Relaxed structures: SrZr0.25Ge0.75O3/Sr0.5Pb0.5TiO3 on Sr0.5Pb0.5TiO3(001)

Each layer is strained to the substrate's lattice, and an alloy is one ordered cell. In a superlattice, the layers' middles were held while the interfaces relaxed.

A superlattice of the two layers (Ge10O72Pb6Sr18Ti11Zr3), relaxed in r2SCAN:
120
Lattice="5.544 0 0 0 5.544 0 0.0007 -0.0015 46.7538" pbc="T T T"
O 4.126 4.117 0.007
Sr 2.776 0.043 1.907
O 2.712 2.731 1.875
Pb 0.01 2.941 1.874
O 0.049 5.494 1.909
O 4.122 4.141 3.819
Ti 5.54 0.111 3.9
O 1.423 1.296 3.947
O 4.138 1.328 3.856
Ti 2.781 2.843 3.873
O 1.373 4.099 3.926
Pb 0.012 2.895 5.848
Sr 2.773 0.043 5.864
O 2.858 2.776 5.853
O 5.449 5.466 5.86
Ti 0 0 7.84
O 1.4 1.372 7.755
Ti 2.772 2.772 7.84
O 1.403 4.175 7.76
O 4.141 1.369 7.92
O 4.144 4.172 7.926
O 0.116 0.004 9.8
Sr 2.771 0 9.8
O 2.657 2.768 9.8
Pb 5.539 2.771 9.8
O 4.141 1.369 11.681
O 4.144 4.172 11.675
Ti 0 0 11.761
O 1.4 1.372 11.846
Ti 2.772 2.772 11.761
O 1.403 4.175 11.841
Sr 2.773 0 13.721
Pb 0.005 2.773 13.721
O 2.887 2.776 13.721
O 5.428 5.54 13.721
O 1.438 1.371 15.596
O 1.447 4.192 15.608
O 4.18 1.377 15.735
Ti 2.685 2.768 15.677
O 4.182 4.174 15.741
Ti 5.476 5.536 15.666
O 0.1 0.026 17.617
Pb 5.348 2.746 17.621
O 2.792 2.766 17.631
Sr 2.704 5.535 17.618
O 4.244 1.441 19.541
O 4.135 4.228 19.527
Ti 5.476 5.533 19.54
O 1.506 1.315 19.626
Ti 2.656 2.762 19.618
O 1.405 4.144 19.615
O 5.506 -0.001 21.484
Pb 5.397 2.762 21.519
Sr 2.74 5.541 21.525
O 2.891 2.782 21.578
O 1.366 1.555 23.524
O 1.595 4.214 23.532
Zr 0.009 5.541 23.53
O 3.98 1.336 23.572
Ge 2.773 2.771 23.557
O 4.208 3.975 23.595
O 2.739 2.763 25.526
O 0.032 0.005 25.587
Sr 0.006 2.766 25.564
Sr 2.777 5.54 25.565
O 1.414 1.363 27.422
O 4.18 1.409 27.387
Ge 2.772 2.768 27.402
O 1.368 4.13 27.414
O 4.136 4.174 27.38
Ge 0.006 5.541 27.396
Sr 5.542 2.77 29.238
Sr 2.776 5.541 29.239
O 5.53 5.539 29.209
O 2.792 2.775 29.275
O 1.346 1.566 31.247
O 1.567 4.198 31.248
Zr 0 -0.001 31.251
O 3.977 1.345 31.253
Ge 2.772 2.771 31.251
O 4.199 3.977 31.254
O 2.767 2.77 33.244
O 0.005 0 33.304
Sr 2.772 -0.001 33.279
Sr 0.001 2.771 33.28
Ge 0 -0.001 35.126
O 1.411 1.363 35.131
O 4.181 1.41 35.124
Ge 2.772 2.771 35.126
O 1.364 4.132 35.129
O 4.133 4.18 35.122
O 5.54 5.542 36.949
Sr 2.772 -0.001 36.973
O 2.778 2.772 37.008
Sr 5.544 2.771 36.973
Zr 0.001 -0.001 39.022
O 3.971 1.339 39.024
O 1.34 1.57 39.008
Ge 2.771 2.77 39.013
O 4.202 3.97 39.029
O 1.571 4.201 39.014
O 2.749 2.763 41.027
O 0.018 0.002 41.093
Sr 0.003 2.77 41.07
Sr 2.771 5.54 41.07
Ge 5.544 0.003 42.935
O 1.4 1.372 42.945
O 4.168 1.398 42.908
Ge 2.774 2.768 42.906
O 1.376 4.14 42.936
O 4.142 4.164 42.899
O 2.807 2.772 44.806
Sr 5.541 2.798 44.796
Sr 2.777 5.536 44.791
O 5.514 5.528 44.776
Ti 0.008 0.067 46.73
O 1.413 1.381 46.675
O 4.121 1.377 46.728
Ge 2.771 2.789 46.726
O 1.409 4.117 46.705
